Relaxed structures from a DFT study of these cases:
- Al in place of one Si atom in the top plane of the Ru/Si-terminated CsCl-type RuSi(110) surface
- Al in place of one Si atom 2.1 Å below the Ru/Si-terminated CsCl-type RuSi(110) surface
- Al in place of one Si atom 4.2 Å below the Ru/Si-terminated CsCl-type RuSi(110) surface

They can include metastable forms, forms that only their symmetry keeps from distorting, and reference structures, such as a clean host or a free molecule. Many lattices were held, and may come from another functional. Learned potentials proposed many of the starting structures, and made any amorphous part.

A slab (1 Al, 36 Ru and 35 Si atoms), relaxed in rev-vdW-DF2 with the first 24 atoms held:
72
Lattice="8.7915 0 0 -2.9305 8.2887 0 0 0 23.9" pbc="T T F"
Ru 4.396 0 5.5
Si 1.954 0.691 5.5
Ru -0.488 1.381 5.5
Si 5.861 2.072 5.5
Ru 3.419 2.763 5.5
Si 0.977 3.454 5.5
Ru -1.465 4.144 5.5
Si 4.884 4.835 5.5
Ru 2.442 5.526 5.5
Si 0 6.216 5.5
Ru -2.442 6.907 5.5
Si 3.907 7.598 5.5
Si 0 0 7.572
Ru 6.349 0.691 7.572
Si 3.907 1.381 7.572
Ru 1.465 2.072 7.572
Si -0.977 2.763 7.572
Ru 5.373 3.454 7.572
Si 2.93 4.144 7.572
Ru 0.488 4.835 7.572
Si -1.954 5.526 7.572
Ru 4.396 6.216 7.572
Si 1.954 6.907 7.572
Ru -0.489 7.598 7.572
Ru 4.395 0 9.625
Si 1.954 0.691 9.648
Ru -0.482 1.384 9.626
Si 5.864 2.072 9.648
Ru 3.416 2.761 9.625
Si 0.977 3.452 9.649
Ru -1.465 4.145 9.621
Si 4.884 4.837 9.649
Ru 2.445 5.528 9.624
Si -0.002 6.218 9.648
Ru 6.342 6.906 9.627
Si 3.907 7.599 9.648
Si 0 0 11.727
Ru 6.358 0.693 11.684
Si 3.909 1.382 11.726
Ru 1.471 2.072 11.706
Si -0.976 2.761 11.733
Ru 5.371 3.456 11.68
Si 2.93 4.144 11.724
Ru 0.49 4.835 11.68
Si -1.954 5.528 11.733
Ru 4.389 6.218 11.706
Si 1.953 6.906 11.727
Ru -0.497 7.597 11.685
Ru 4.397 -0.001 13.692
Ru 8.296 1.391 13.723
Ru 3.442 2.771 13.723
Ru -1.465 4.144 13.707
Ru 2.419 5.516 13.724
Ru -2.435 6.897 13.723
Si 5.862 2.074 13.832
Si 0.973 3.458 13.83
Si 4.888 4.829 13.83
Si 0 6.214 13.832
Si 1.945 0.684 13.868
Si 3.917 7.603 13.868
Ru 6.277 0.69 15.772
Ru 1.513 2.12 15.766
Ru 5.418 3.471 15.769
Ru 0.442 4.816 15.77
Ru 4.35 6.167 15.766
Ru -0.414 7.598 15.772
Si 3.91 1.424 15.935
Si 7.831 2.689 15.944
Si 2.931 4.143 15.949
Si -1.97 5.599 15.945
Si 1.952 6.864 15.935
Al -2.93 8.288 16.082

A slab (1 Al, 36 Ru and 35 Si atoms), relaxed in rev-vdW-DF2 with the first 24 atoms held:
72
Lattice="8.7915 0 0 -2.9305 8.2887 0 0 0 23.9" pbc="T T F"
Ru 4.396 0 5.5
Si 1.954 0.691 5.5
Ru -0.488 1.381 5.5
Si 5.861 2.072 5.5
Ru 3.419 2.763 5.5
Si 0.977 3.454 5.5
Ru -1.465 4.144 5.5
Si 4.884 4.835 5.5
Ru 2.442 5.526 5.5
Si 0 6.216 5.5
Ru -2.442 6.907 5.5
Si 3.907 7.598 5.5
Si 0 0 7.572
Ru 6.349 0.691 7.572
Si 3.907 1.381 7.572
Ru 1.465 2.072 7.572
Si -0.977 2.763 7.572
Ru 5.373 3.454 7.572
Si 2.93 4.144 7.572
Ru 0.488 4.835 7.572
Si -1.954 5.526 7.572
Ru 4.396 6.216 7.572
Si 1.954 6.907 7.572
Ru -0.489 7.598 7.572
Ru 4.394 0.002 9.625
Si 1.953 0.691 9.644
Ru -0.488 1.382 9.625
Si 5.858 2.07 9.648
Ru 3.419 2.764 9.627
Si 0.976 3.457 9.646
Ru 7.324 4.145 9.625
Si 4.884 4.836 9.646
Ru 2.443 5.528 9.625
Si 0 6.214 9.646
Ru 6.348 6.909 9.627
Si 3.909 7.602 9.648
Ru 6.348 0.693 11.685
Ru 1.459 2.09 11.675
Si 7.811 2.767 11.724
Ru 5.372 3.455 11.691
Si 2.93 4.151 11.724
Ru 0.488 4.836 11.696
Si 6.838 5.518 11.724
Ru 4.395 6.22 11.691
Si 1.957 6.903 11.724
Ru -0.484 7.581 11.675
Si 0.019 0.008 11.751
Si 3.888 1.373 11.751
Ru 8.263 1.388 13.735
Ru 3.442 2.793 13.733
Ru -1.46 4.144 13.73
Ru 2.438 5.522 13.73
Ru 6.327 6.874 13.733
Ru 1.505 8.277 13.734
Al 1.953 0.69 13.819
Si 5.865 2.078 13.841
Si 0.987 3.419 13.843
Si 4.884 4.834 13.838
Si -0.011 6.249 13.843
Si 3.903 7.591 13.841
Ru 6.348 0.69 15.783
Ru 1.456 2.1 15.816
Ru 5.37 3.453 15.778
Ru 0.489 4.835 15.762
Ru 4.399 6.217 15.778
Ru -0.481 7.568 15.816
Si 0.028 0.013 15.89
Si 3.878 1.368 15.89
Si 7.807 2.773 15.948
Si 2.93 4.16 15.944
Si 6.839 5.509 15.943
Si 1.961 6.896 15.948

A slab (1 Al, 36 Ru and 35 Si atoms), relaxed in rev-vdW-DF2 with the first 24 atoms held:
72
Lattice="8.7915 0 0 -2.9305 8.2887 0 0 0 23.9" pbc="T T F"
Ru 4.396 0 5.5
Si 1.954 0.691 5.5
Ru -0.488 1.381 5.5
Si 5.861 2.072 5.5
Ru 3.419 2.763 5.5
Si 0.977 3.454 5.5
Ru -1.465 4.144 5.5
Si 4.884 4.835 5.5
Ru 2.442 5.526 5.5
Si 0 6.216 5.5
Ru -2.442 6.907 5.5
Si 3.907 7.598 5.5
Si 0 0 7.572
Ru 6.349 0.691 7.572
Si 3.907 1.381 7.572
Ru 1.465 2.072 7.572
Si -0.977 2.763 7.572
Ru 5.373 3.454 7.572
Si 2.93 4.144 7.572
Ru 0.488 4.835 7.572
Si -1.954 5.526 7.572
Ru 4.396 6.216 7.572
Si 1.954 6.907 7.572
Ru -0.489 7.598 7.572
Ru 4.395 0.001 9.629
Si 1.952 0.687 9.646
Ru -0.487 1.385 9.622
Si 5.863 2.07 9.646
Ru 3.423 2.745 9.603
Ru -1.466 4.146 9.623
Ru 2.437 5.545 9.604
Si -0.003 6.219 9.645
Ru 6.347 6.906 9.623
Si 3.908 7.603 9.646
Si 0.994 3.462 9.67
Si 4.866 4.827 9.67
Si 0 0 11.727
Ru 6.347 0.689 11.692
Si 3.896 1.41 11.726
Ru 1.441 2.046 11.702
Si 7.81 2.758 11.729
Ru 5.403 3.445 11.7
Al 2.93 4.144 11.72
Ru 0.457 4.845 11.701
Si -1.95 5.53 11.729
Ru 4.419 6.244 11.702
Si 1.964 6.878 11.726
Ru -0.487 7.601 11.692
Ru 4.396 -0.001 13.711
Ru 8.291 1.376 13.737
Ru -1.465 4.143 13.738
Ru -2.431 6.909 13.737
Si 1.951 0.685 13.835
Si 5.862 2.07 13.837
Ru 3.425 2.734 13.771
Si 0.997 3.463 13.815
Si 4.863 4.825 13.815
Ru 2.435 5.553 13.771
Si -0.002 6.217 13.837
Si 3.909 7.603 13.835
Ru 6.335 0.685 15.773
Ru 1.444 2.07 15.766
Ru 5.376 3.462 15.772
Ru 0.483 4.826 15.772
Ru 4.416 6.217 15.766
Ru -0.474 7.603 15.773
Si 0 0 15.938
Si 3.9 1.394 15.926
Si 7.807 2.761 15.934
Si 2.93 4.144 15.944
Si -1.947 5.527 15.934
Si 1.96 6.894 15.926
